Computed properties of ZrTiTaVN2 (Pma2)

This crystal was modelled from TiVN (P4/nmm; itself a constructed crystal) by replacing 50% of the V by Ta in an ordered pattern, then making a 2 + 2 superlattice of Ti and Zr (110) planes.

Method
We optimised the atoms and lattice with plane-wave r2SCAN in VASP, keeping the symmetry. For comparison we relaxed it with PBEsol (VASP) and the machine-learned potential PET-OMat-S.

Computing times, on virtual CPUs of a shared Intel Xeon server
Method | k-points | One run
r2SCAN (VASP) | 8×5×4 | 5.9 min on 16 CPUs
PBEsol (VASP) | 8×5×4 | 3.1 min on 16 CPUs
HLE17 (VASP) | 8×5×4 | 63 min on 16 CPUs
PET-OMat-S | n/a | under 1 s on 1 CPU
One run is the wall time to compute the 24-atom cell from scratch, at fixed geometry with those k-points, plus any analysis of its bands, orbitals and charges, which differs between methods.

The density of states is a broadened average over interpolated bands, and can be 20% or more from the value at the Fermi level itself.

Structure
data_ZrTiTaVN2
_symmetry_space_group_name_H-M 'Pma2'
_symmetry_Int_Tables_number 28
_cell_length_a 4.537
_cell_length_b 9.019
_cell_length_c 7.516
_cell_angle_alpha 90
_cell_angle_beta 90
_cell_angle_gamma 90
loop_
_atom_site_label
_atom_site_fract_x
_atom_site_fract_y
_atom_site_fract_z
N1 0.75 0.1326 0.8575
N2 0.25 0.3827 0.8644
N3 0.25 0.1321 0.1493
N4 0.25 0.6177 0.1405
Zr1 0.75 0.13 0.1538
Ti1 0.25 0.3804 0.1414
Zr2 0.25 0.1304 0.8546
Ti2 0.25 0.6191 0.8694
Ta1 0.75 0.1303 0.5752
Ta2 0.25 0.3806 0.5824
V1 0.25 0.1297 0.4114
V2 0.25 0.6197 0.4001

Properties
Property | r2SCAN | PBEsol | PET-OMat-S
Formation energy (eV/atom) | −1.300 | −1.278 | −1.164
Volume per atom (Å³) | 12.82 | 12.54 | 12.94
Bulk modulus (GPa) | n/a | n/a | 203
Density of states within 0.4 eV of E_F (states/eV per atom) | 0.46 | 0.49 | n/a

It has no band gap in r2SCAN, and the states at the Fermi level are mainly V d and Ti d.

Stability
At 0 K, PET-OMat-S finds no imaginary vibration in a supercell of 48 atoms.